Relaxed structures from a DFT study of randomly placed interstitial C atoms in RuAl (Pm-3m); 6.1 per 100 lattice sites

They can include metastable forms, forms that only their symmetry keeps from distorting, and reference structures, such as a clean host or a free molecule. Many lattices were held, and may come from another functional. Learned potentials proposed many of the starting structures, and made any amorphous part.

A periodic cell (106 Al, 13 C and 106 Ru atoms), relaxed in PBEsol with the lattice free:
225
Lattice="-0.0078 -12.1948 5.9977 3.0029 -6.089 -11.9824 15.0086 3.0537 2.9894" pbc="T T T"
Al 4.473 -7.583 -10.483
Ru 2.964 -9.209 -9.091
Ru 2.952 -6.055 -9.079
Ru 9.074 -6.053 -9.039
Ru 12.035 -6.102 -9.021
Ru 6.054 -9.026 -8.851
Ru 6.014 -6.164 -8.92
Al 4.089 -7.557 -7.566
Al 10.572 -4.609 -7.56
Al 16.394 -4.551 -7.568
Al 4.452 -13.287 -7.527
Al 7.544 -10.69 -7.476
Al 4.499 -10.6 -7.493
Al 10.541 -10.62 -7.474
Al 13.428 -7.651 -7.491
Al 7.955 -7.551 -7.498
Al 10.598 -7.598 -7.498
Al 4.467 -4.596 -7.547
Al 7.525 -4.584 -7.546
Al 13.474 -4.552 -7.528
C 6.016 -7.571 -7.442
Ru 3.059 -15.295 -6.075
Ru 5.937 -15.259 -6.06
Ru 3.01 -3.11 -6.061
Ru 5.996 -3.131 -6.057
Ru 5.972 -12.16 -5.999
Ru 2.889 -12.115 -5.974
Ru 2.928 -9.058 -6.023
Ru 11.972 -9.126 -5.96
Ru 6.04 -9.044 -5.996
Ru 5.934 -6.121 -6.04
Ru 12.009 -6.073 -5.991
Ru 14.882 -6.079 -6.005
Ru 9.096 -6.012 -5.992
Ru 9.029 -3.168 -6.032
Ru 12.031 -3.069 -5.996
Ru 14.92 -2.988 -6.035
Ru 9.025 -12.173 -5.941
Ru 12.034 -12.131 -5.91
Ru 8.975 -9.156 -5.899
Ru 14.967 -9.161 -5.918
Ru 2.891 -6.113 -5.915
Al 16.419 -4.542 -4.929
Al 4.494 -10.687 -4.583
C 7.521 -9.118 -4.57
Al 4.5 -16.815 -4.523
Al 7.499 -16.801 -4.51
Al 7.494 -13.791 -4.536
Al 4.499 -13.748 -4.514
Al 10.508 -13.718 -4.497
Al 13.474 -13.692 -4.502
Al 16.481 -10.676 -4.489
Al 10.529 -10.644 -4.455
Al 13.492 -10.64 -4.457
Al 4.455 -7.603 -4.472
Al 13.48 -7.586 -4.499
Al 16.431 -7.568 -4.531
Al 10.542 -7.543 -4.469
Al 7.552 -7.178 -4.479
Al 7.509 -4.563 -4.484
Al 10.565 -4.558 -4.452
Al 1.5 -4.484 -4.466
Al 4.494 -4.521 -4.505
Al 13.469 -4.513 -4.504
Al 7.558 -1.934 -4.544
Al 10.505 -1.641 -4.527
Al 13.465 -1.537 -4.476
Al 16.466 -1.511 -4.548
Al 7.511 -11.062 -4.434
Ru 5.992 -15.32 -3.067
Ru 8.988 -15.299 -3.09
Ru 12.027 -15.269 -3.086
Ru 2.904 -12.277 -3.112
Ru 6.087 -9.165 -3.131
Ru 8.945 -9.055 -3.064
Ru 2.995 -15.322 -3.036
Ru 14.942 -15.237 -3.037
Ru 6.028 -12.33 -2.988
Ru 14.939 -12.212 -3.032
Ru 3.031 -9.196 -3.012
Ru 12.039 -9.074 -3.013
Ru 12.06 -6.053 -2.978
Ru 15.026 -5.919 -3.026
C 16.464 -4.492 -2.987
Ru 6.033 -3.058 -2.999
Ru 9.062 -3.095 -2.966
Ru 3.056 -2.998 -3.014
Ru 12.043 -3.034 -2.977
Ru 9.085 -12.256 -2.874
Ru 11.945 -12.174 -2.935
Ru 15.037 -9.105 -2.923
Ru 5.903 -6.05 -2.939
Ru 3.017 -6.036 -2.873
Ru 9.033 -6.027 -2.944
Ru 15.041 -3.032 -2.945
Al 4.541 -10.775 -1.924
Al 4.504 -13.831 -1.558
Al 10.502 -14.134 -1.54
Al 7.501 -13.865 -1.542
Al 16.419 -13.76 -1.545
Al 13.461 -13.724 -1.531
C 10.512 -12.183 -1.483
Al 16.45 -11.103 -1.5
Al 1.486 -10.73 -1.48
Al 13.477 -10.65 -1.49
Al 7.534 -10.632 -1.538
Al 10.512 -10.229 -1.495
C 16.443 -9.161 -1.499
Al 4.517 -8.022 -1.512
Al 7.512 -7.574 -1.503
Al 13.479 -7.576 -1.488
Al 10.544 -7.515 -1.489
Al 16.424 -7.227 -1.493
C 4.528 -6.091 -1.461
Al 10.566 -4.553 -1.452
Al 7.522 -4.531 -1.477
Al 1.547 -4.144 -1.507
Al 7.555 -1.608 -1.492
Al 10.526 -1.563 -1.51
Al 1.515 -1.516 -1.486
Al 4.562 -1.486 -1.484
Al 13.45 -1.49 -1.499
Al 1.526 -8.042 -1.362
C 1.46 -6.08 -1.417
Al 13.495 -4.528 -1.435
Al 4.532 -4.152 -1.43
Al 16.467 -4.527 -1.052
Ru 3.158 -12.151 -0.094
Ru 11.873 -12.185 -0.061
Ru 5.927 -6.1 -0.05
Ru 14.954 0.096 -0.054
Ru 6.042 -12.168 0.005
Ru 8.954 -12.203 0.002
C 4.612 -10.731 0.015
Ru 5.986 -9.202 0.016
Ru 12.05 -9.078 0.039
Ru 15.033 -9.146 -0.029
Ru 8.984 -9.023 -0.009
Ru 3.015 -6.135 -0.031
Ru 8.977 -6.052 -0.001
Ru 12.038 -6.071 0.027
Ru 9.036 -3.053 0.002
Ru 12.058 -3.033 0.028
Ru 6.015 -0.057 0.028
Ru 9.06 -0.072 -0.001
Ru 11.946 -0.036 0.008
Ru 14.87 -12.217 0.056
Ru 3.093 -9.289 0.109
Ru 14.932 -6.101 0.078
Ru 6.08 -3.013 0.056
Ru 3.042 -2.934 0.073
Ru 15.046 -2.941 0.144
Ru 3.04 -0.047 0.07
Al 4.579 -13.807 1.443
Al 1.914 -13.69 1.426
Al 10.485 1.512 1.444
C 7.501 -12.193 1.45
Al 1.519 -10.732 1.546
Al 16.51 -10.747 1.454
Al 10.481 -10.574 1.474
Al 13.437 -10.648 1.51
Al 7.576 -10.265 1.535
Al 1.515 -7.653 1.545
Al 4.52 -7.619 1.549
Al 7.517 -7.501 1.517
Al 10.503 -7.543 1.47
Al 7.541 -4.555 1.502
Al 10.526 -4.561 1.464
Al 1.914 -4.487 1.536
Al 4.591 -4.489 1.513
Al 10.506 -1.583 1.512
Al 7.561 -1.538 1.522
Al 13.425 -1.471 1.515
Al 7.543 1.485 1.455
Al 13.419 1.535 1.477
Al 13.495 -7.614 1.576
Al 13.494 -4.595 1.561
Al 4.586 -1.528 1.551
Al 4.541 -10.614 1.944
Ru 6.095 -12.278 2.916
Ru 8.989 -12.238 2.877
Ru 11.901 -12.219 2.905
Ru 11.927 0.025 2.949
Ru 3.084 -12.234 3.014
Ru 15.04 -9.232 3.021
Ru 11.901 -9.084 2.968
Ru 3.062 -6.055 2.965
Ru 12 -6.079 3.021
Ru 5.993 -6.041 2.96
Ru 9.071 -6.019 2.973
Ru 6.075 -3.066 3.025
Ru 9.029 -3.067 3
Ru 11.99 -3.098 2.983
Ru 15.053 -3.021 3.014
Ru 14.958 -0.047 3.041
Ru 14.941 2.981 2.969
Ru 14.961 -12.126 3.062
Ru 2.965 -9.103 3.093
Ru 6.057 -9.056 3.099
Ru 8.97 -9.044 3.097
Ru 15.008 -6.162 3.105
C 14.996 -1.539 4.405
Al 1.495 -11.102 4.504
Al 7.526 -11.083 4.531
Al 10.429 -10.705 4.472
Al 13.034 -10.669 4.455
C 14.979 -10.689 4.462
C 1.5 -9.152 4.504
C 7.518 -9.13 4.528
Al 13.443 -7.637 4.51
Al 4.507 -7.542 4.537
Al 10.517 -7.525 4.53
Al 7.552 -7.178 4.483
Al 10.508 -4.553 4.539
Al 13.469 -4.595 4.519
Al 13.058 -1.514 4.489
Al 4.521 -10.732 4.597
Ru 6.058 -9.159 5.931
Ru 14.952 -9.247 5.887
Ru 8.943 -9.137 5.933
Ru 14.945 -2.934 5.88
Ru 11.911 -9.113 6
Ru 12.025 -6.084 6.016
Ru 15.07 -6.114 6.06
Al 13.459 -7.661 7.48

A periodic cell (106 Al, 13 C and 106 Ru atoms), relaxed in PBEsol with the lattice free:
225
Lattice="-3.037 6.0265 -12.0134 3.0488 -12.0348 -6.0007 -15.1673 -2.9925 0.006" pbc="T T T"
Al -13.69 -7.485 -16.511
Al -10.604 -7.525 -16.467
Al -7.562 -7.507 -16.506
Al -4.5 -7.495 -16.535
Al -7.538 -4.503 -16.463
Al -4.543 -4.543 -16.526
Al -1.477 -4.492 -16.535
Al -10.629 -4.398 -16.057
Ru -12.178 -8.985 -15.069
Ru -9.032 -8.999 -15.052
Ru -6.068 -6.024 -15.037
Ru -3.03 -5.951 -15.019
Ru -0.002 -5.956 -15.023
Ru -15.203 -5.926 -14.987
Ru -15.226 -3.065 -15.029
Ru -5.961 -3.05 -14.995
Ru -2.915 -2.955 -14.997
Ru -12.305 -2.933 -14.997
C -1.498 -1.522 -14.998
Ru -12.134 -6.006 -14.934
Ru -9.151 -5.991 -14.876
Ru -9.033 -2.9 -14.883
Al -16.692 -1.393 -13.93
Al -13.66 -10.425 -13.49
Al -10.556 -10.449 -13.496
Al -10.621 -7.884 -13.517
Al -13.673 -7.542 -13.493
Al -7.529 -7.538 -13.526
Al -4.544 -7.486 -13.538
Al -1.55 -7.44 -13.527
C -10.617 -5.954 -13.476
Al -7.472 -4.517 -13.511
Al -4.524 -4.545 -13.499
Al -1.486 -4.528 -13.482
C -9.092 -1.459 -13.468
Al -7.14 -1.512 -13.466
Al -13.765 -1.392 -13.516
Al -11.061 -1.373 -13.471
Al -7.486 1.458 -13.513
Al -4.502 1.539 -13.548
Al -13.702 -4.461 -13.447
Al -10.777 -4.025 -13.394
Al -4.438 -1.56 -13.45
Al -1.497 -1.532 -13.062
Ru -9.054 3.05 -12.166
Ru -3.035 -9.007 -12.053
Ru -0.049 -8.943 -12.061
Ru -12.102 -6.016 -12.078
Ru -9.038 -0.034 -12.065
Ru -15.199 3.135 -12.103
Ru -12.161 -9.064 -11.984
Ru -9.032 -8.986 -11.991
Ru -6.021 -8.984 -12.044
Ru -6.029 -6.054 -12.011
Ru -15.097 -6.029 -11.954
Ru -3.013 -6.023 -12.012
Ru -0.009 -6.008 -11.997
Ru -9.15 -5.914 -12.019
Ru -3.005 -3.087 -11.961
Ru -5.991 -3.05 -11.963
Ru -9.054 -2.949 -11.967
C -16.695 -1.417 -11.987
Ru -15.247 0.061 -11.988
Ru -12.228 0.117 -11.957
Ru -12.139 3.026 -11.965
Ru -6.008 2.997 -12.04
Ru -2.939 2.984 -12.043
Ru -3.073 5.968 -12.026
Ru -12.351 -2.89 -11.912
Ru -15.282 -2.834 -11.888
Ru -5.878 0.022 -11.895
Ru -3.018 0.094 -11.9
Al -4.518 -10.487 -10.572
Al -7.488 -10.449 -10.564
C -9.137 -4.5 -10.56
Al -13.72 -10.495 -10.494
Al -10.568 -10.49 -10.512
Al -13.656 -7.563 -10.484
Al -10.655 -7.575 -10.548
Al -7.535 -7.514 -10.52
Al -4.49 -7.527 -10.538
Al -1.522 -7.543 -10.527
Al -7.202 -4.55 -10.496
Al -4.452 -4.626 -10.463
Al -1.506 -4.563 -10.495
Al -11.07 -4.422 -10.472
Al -7.504 -1.504 -10.464
Al -10.69 -1.419 -10.509
Al -10.558 1.536 -10.544
Al -7.541 1.545 -10.51
Al -16.727 1.585 -10.497
Al -13.691 1.59 -10.479
Al -4.583 4.595 -10.482
Al -13.739 -4.533 -10.444
Al -4.518 -1.938 -10.402
Al -1.493 -1.566 -10.406
Al -13.698 -1.334 -10.411
C -4.495 0.004 -10.445
Al -4.526 1.946 -10.427
Al -1.502 1.589 -10.055
Ru -9.155 -5.983 -9.153
Ru -12.152 -12.046 -9.088
Ru -5.981 -11.982 -9.085
Ru -9.178 -3.033 -9.111
Ru -9.052 -0.004 -9.082
Ru -9.07 3.032 -9.089
Ru -12.133 -9.065 -9.032
Ru -3.029 -9.074 -9.011
Ru -9.11 -8.982 -9.05
Ru -0.049 -9.003 -8.981
Ru -5.981 -8.932 -9.038
Ru -12.146 -6.094 -9.045
Ru -2.97 -6.112 -9.014
Ru -0.013 -6.054 -9.005
Ru -0.027 -3.079 -9.013
Ru -5.977 -0.025 -9.032
Ru -3.082 -0.027 -9.021
Ru -12.083 0.114 -9.029
Ru -6.107 3.07 -8.979
Ru -9.058 -12.064 -8.921
Ru -6.005 -6.008 -8.886
Ru -15.129 -3 -8.868
Ru -2.954 -3.048 -8.926
Ru -12.263 -2.916 -8.913
Ru -15.182 0.153 -8.936
Ru -3.038 3.131 -8.929
Ru -6.081 -3.106 -8.816
Al -7.491 -10.439 -7.909
Al -10.629 -7.539 -7.551
Al 1.518 -7.53 -7.563
Al -7.607 1.524 -7.552
Al -10.536 1.564 -7.559
Al -11.025 -13.575 -7.522
C -9.121 -13.489 -7.489
Al -1.513 -10.559 -7.516
Al -10.637 -10.508 -7.549
Al -4.562 -10.494 -7.496
Al 1.474 -10.506 -7.501
Al -13.645 -7.597 -7.505
Al -4.482 -7.587 -7.457
Al -1.513 -7.583 -7.495
Al -7.616 -7.544 -7.544
Al -13.66 -4.927 -7.501
Al -10.69 -4.558 -7.525
Al -4.125 -4.631 -7.478
Al -1.458 -4.562 -7.491
Al -8.009 -4.546 -7.499
Al -1.498 -1.557 -7.476
Al -7.631 -1.491 -7.516
Al -4.54 -1.518 -7.47
Al -10.594 -1.419 -7.538
Al -13.587 -1.029 -7.5
Al -4.576 1.558 -7.5
C -6.067 -4.588 -7.411
C -13.671 -2.975 -7.442
Al -1.548 1.6 -7.449
Ru -3.048 -12.11 -6.058
Ru -12.17 -3.012 -6.087
Ru -6.1 0.009 -6.064
Ru -3.009 0.011 -6.11
Ru -12.106 -12.023 -6.031
Ru -9.055 -12.024 -6.017
Ru 0.057 -11.99 -5.975
C -7.61 -10.533 -5.975
Ru -9.023 -9.138 -5.995
Ru -3.024 -9.107 -5.994
Ru -0.024 -9.083 -6.033
Ru -12.061 -9.009 -6.038
Ru -9.147 -6.119 -6.027
Ru -2.941 -6.137 -5.969
Ru -12.109 -6.043 -6
Ru -6.092 -6.039 -6.021
Ru -0.021 -6.023 -6.037
Ru -6.008 -3.111 -5.957
Ru -9.158 -2.983 -6.043
Ru -0.059 -3.032 -5.972
Ru -15.111 -2.923 -6.023
Ru -9.08 0.031 -6.041
Ru -12.028 0.123 -5.992
Ru -6.144 -11.918 -5.908
Ru -6.118 -9.045 -5.927
Ru -3.092 -3.011 -5.916
Ru -15.196 0.003 -5.913
Al 1.519 -7.523 -4.921
Al -13.646 -7.513 -4.593
Al -10.614 -4.49 -4.565
Al -7.604 -1.504 -4.582
Al -1.561 -1.487 -4.552
Al -13.232 -1.428 -4.564
Al -1.937 1.584 -4.556
Al -10.626 -10.551 -4.516
Al -4.452 -7.629 -4.473
Al -1.477 -7.611 -4.518
Al -10.661 -7.507 -4.512
Al -7.648 -7.511 -4.458
Al -7.653 -4.56 -4.535
Al -1.476 -4.572 -4.513
Al -13.631 -4.537 -4.525
C -4.551 -3.045 -4.492
C -15.165 -1.464 -4.536
Al -10.528 -1.461 -4.534
Al -4.53 -1.099 -4.549
Al -4.616 1.569 -4.549
Al -4.466 -4.985 -4.448
Ru -15.222 -2.935 -3.174
Ru -9.166 -5.962 -3.052
Ru -12.115 -5.931 -3.055
Ru -3.053 -3.059 -3.085
Ru -9.064 -3.028 -3.077
Ru -5.995 -3.016 -3.074
Ru -0.063 -2.954 -3.066
Ru 0.073 -6.122 -3.005
Ru -12.103 -2.953 -2.986
Ru -2.999 0.037 -3.014
Ru -6.104 -6.072 -2.937
Ru -2.863 -6.06 -2.945
Ru -6.108 -0.079 -2.932
Al -13.671 -4.468 -1.576
Al -10.282 -1.508 -1.565
C -6.01 -1.542 -1.562
Al -10.606 -4.475 -1.513
Al -7.649 -4.51 -1.501
Al -7.896 -1.477 -1.471
Al -4.106 -1.476 -1.485
Al -1.471 -1.492 -1.526

A periodic cell (106 Al, 13 C and 106 Ru atoms), relaxed in PBEsol with the lattice free:
225
Lattice="0.0133 -5.9975 12.0917 -9.0843 8.9847 6.0303 -12.1137 -8.978 -3.0271" pbc="T T T"
Ru -12.064 -8.945 -2.989
Al -13.631 -7.432 -1.571
Al -10.659 -7.054 -1.572
Ru -12.077 -8.98 -0.161
Ru -9.024 -5.921 -0.063
Ru -6.025 -3.012 -0.062
Ru -15.089 -6.01 -0.05
Ru -12.175 -5.901 -0.039
Ru -9.055 -2.974 0.03
Al -10.59 -7.432 1.058
Al -13.619 -7.493 1.423
Al -10.589 -4.458 1.397
Al -7.526 -4.495 1.448
Al -4.542 -4.549 1.369
Al -1.572 -1.503 1.409
Al -16.207 -4.531 1.534
Al -13.591 -4.494 1.487
Al -16.254 -1.541 1.527
Al -13.61 -1.46 1.471
Al -10.602 -1.502 1.491
Al -7.472 -1.494 1.489
Al -4.522 -1.497 1.459
Al -4.511 1.523 1.473
Ru -6.017 -6.112 2.946
Ru -9.059 -6.028 2.94
Ru -18.136 -3.056 2.901
Ru -12.161 -3.027 2.942
Ru -6.029 -3.036 2.909
Ru -3.027 -3.045 2.893
Ru -18.213 -0.091 2.929
Ru -12.151 0.027 2.911
Ru -3.013 0.04 2.949
Ru -12.095 -8.962 2.983
Ru -9.169 -8.894 2.968
C -10.56 -7.467 2.982
Ru -12.027 -6.106 2.963
Ru -8.999 -2.934 3.045
Ru -15.147 0.06 2.996
Ru -5.963 0.066 2.986
Ru -9.087 2.869 2.995
Ru -15.039 -6.082 3.082
Ru -15.058 -3.029 3.1
Ru -9.038 -0.085 3.07
Ru -6.027 3.069 3.113
Al -10.596 -4.474 4.103
Al -4.531 -4.499 4.119
Al -1.533 -1.499 4.106
Al -19.77 -1.932 4.441
Al -10.968 -1.478 4.4
Al -4.445 -1.492 4.435
C -19.664 -0.01 4.394
Al -16.617 -4.541 4.532
Al -13.573 -4.531 4.533
Al -7.49 -4.526 4.469
Al -16.597 -1.544 4.459
Al -13.646 -1.475 4.5
C -9.028 -1.548 4.515
Al -7.084 -1.492 4.51
Al -10.604 1.43 4.518
Al -16.648 1.516 4.46
Al -13.625 1.475 4.458
Al -4.462 1.491 4.536
Al -10.66 4.408 4.476
Al -7.999 4.419 4.514
C -6.046 4.414 4.542
Al -13.584 4.466 4.485
Al -10.64 -10.421 4.632
Al -13.583 -7.474 4.629
Al -7.565 -7.461 4.56
Al -7.528 1.444 4.552
Al -10.584 -7.477 4.905
Al -13.639 -10.415 4.972
Ru -18.238 -0.027 5.8
Ru -18.162 -2.986 5.924
Ru -15.183 3.014 5.897
C -10.502 -4.441 6.03
Ru -11.987 -3.048 6.043
Ru -9.03 -3.001 5.994
Ru -15.218 -0.075 5.966
Ru -12.112 -0.072 6.024
Ru -9.055 -0.15 5.96
Ru -12.09 2.953 5.964
Ru -6.03 3.024 6.022
Ru -9.221 5.901 6.017
Ru -12.126 5.955 5.989
Ru -12.113 -11.959 6.093
Ru -15.175 -8.888 6.11
Ru -9.068 -8.919 6.055
Ru -15.127 -5.936 6.123
Ru -12.012 -5.92 6.105
Ru -9.06 -5.863 6.093
Ru -6.006 -5.934 6.099
C -4.504 -4.5 6.058
Ru -15.133 -3.065 6.109
Ru -5.919 -3.077 6.074
Ru -3.04 -3.002 6.052
Ru -0.152 -2.852 6.079
C -1.52 -1.453 6.05
Ru -2.903 -0.086 6.059
Ru -5.918 0.008 6.074
Ru -9.108 2.855 6.081
Ru -12.107 -8.907 6.154
Al -13.687 1.48 7.096
Al -19.704 -1.441 7.441
Al -16.66 1.471 7.408
C -15.187 -4.462 7.545
Al -19.774 -4.056 7.542
Al -16.728 -1.469 7.491
Al -13.638 -1.492 7.517
Al -10.613 1.413 7.508
Al -7.552 1.404 7.527
Al -10.639 4.382 7.507
Al -7.633 4.383 7.513
Al -7.99 -10.47 7.555
Al -13.647 -10.381 7.646
Al -10.64 -10.431 7.59
Al -16.729 -7.504 7.59
Al -7.556 -7.472 7.583
Al -13.623 -7.445 7.61
Al -13.263 -4.455 7.599
Al -17.115 -4.438 7.595
Al -1.527 -4.442 7.645
Al -10.602 -1.511 7.578
Al -7.477 -1.483 7.559
Al -4.494 -1.494 7.635
Al -4.523 1.523 7.599
Al -10.546 -7.459 7.655
Al -4.483 -7.483 7.654
Al -7.495 -4.465 7.665
Al -10.472 -4.469 7.971
Al -4.527 -4.491 8.004
Ru -9.079 -12.004 9.045
Ru -12.152 -11.907 9.012
Ru -6.025 -9.043 9.013
Ru -18.332 -6.021 9.048
Ru -15.248 -5.894 8.984
Ru -15.229 -2.962 9.001
Ru -9.124 -0.045 9.004
C -13.653 1.427 9.039
Ru -12.161 2.856 9.004
Ru -9.171 5.92 8.97
Ru -15.157 -8.898 9.094
Ru -12.1 -8.88 9.106
Ru -9.085 -8.929 9.12
Ru -6.055 -6.061 9.132
Ru -8.972 -6.034 9.12
Ru -2.982 -6.009 9.123
Ru -6.042 -2.95 9.145
Ru -18.272 -2.863 9.091
Ru -8.973 -2.919 9.083
Ru -15.146 0.018 9.059
Ru -12.213 0.011 9.071
Ru -6.005 -0.024 9.063
Ru -9.064 2.931 9.13
Ru -6.193 2.963 9.123
Ru -12.083 -5.93 9.189
Ru -12.104 -2.968 9.169
Ru -3.028 -2.961 9.196
Al -13.612 -10.424 10.529
Al -7.585 -10.438 10.539
Al -10.649 4.483 10.498
Al -10.593 -10.388 10.564
Al -16.656 -7.475 10.592
Al -10.533 -7.478 10.647
Al -7.524 -7.515 10.637
Al -4.507 -7.489 10.603
Al -13.657 -7.447 10.58
Al -19.745 -4.453 10.58
Al -16.792 -4.469 10.567
C -12.09 -4.496 10.598
Al -7.459 -4.491 10.64
Al -1.512 -4.476 10.594
Al -14.037 -4.42 10.58
Al -13.659 -1.476 10.613
Al -10.525 -1.49 10.595
Al -16.721 -1.45 10.574
Al -7.572 1.053 10.598
Al -10.589 1.452 10.577
C -7.656 2.983 10.575
Al -10.126 -4.495 10.655
Al -4.544 -4.492 10.668
Al -7.522 -1.529 10.658
Al -4.545 -1.46 10.654
Al -13.616 1.443 10.977
Ru -15.068 -8.975 12.039
Ru -15.187 -5.951 12.045
Ru -12.096 -5.918 12.027
Ru -12.051 -3.067 12.002
Ru -18.233 -3.017 12.043
Ru -9.093 3.067 12.025
Ru -12.107 -8.933 12.078
Ru -18.222 -6.083 12.129
Ru -6.005 -6.001 12.108
Ru -2.989 -5.975 12.077
Ru -3.01 -2.965 12.101
Ru -15.214 -2.888 12.142
Ru -12.025 -0.016 12.095
Ru -9.122 -0.037 12.137
Ru -12.137 3.097 12.108
Ru -8.995 -6.038 12.177
Ru -9.004 -2.981 12.156
Ru -6.023 -2.982 12.175
Ru -15.184 -0.044 12.179
Ru -6.037 -0.021 12.223
C -18.184 -7.481 13.573
Al -16.682 -4.491 13.561
Al -13.658 -4.49 13.554
Al -10.539 -4.546 13.586
Al -7.506 -4.519 13.612
Al -19.712 -4.445 13.561
Al -10.551 -1.584 13.619
C -15.138 -1.476 13.632
Al -13.206 -1.519 13.607
Al -7.572 -1.515 13.641
Al -4.47 -1.5 13.618
Al -10.602 1.528 13.589
Al -7.659 1.464 13.612
Ru -15.135 -2.928 15.006
Ru -9.168 -0.049 15.046
Ru -12.071 -3.09 15.081
Ru -12.07 0.018 15.131
Ru -9.123 3.03 15.078
Ru -6.049 -0.023 15.211
Al -8.008 1.421 16.568
Al -10.644 1.489 16.622
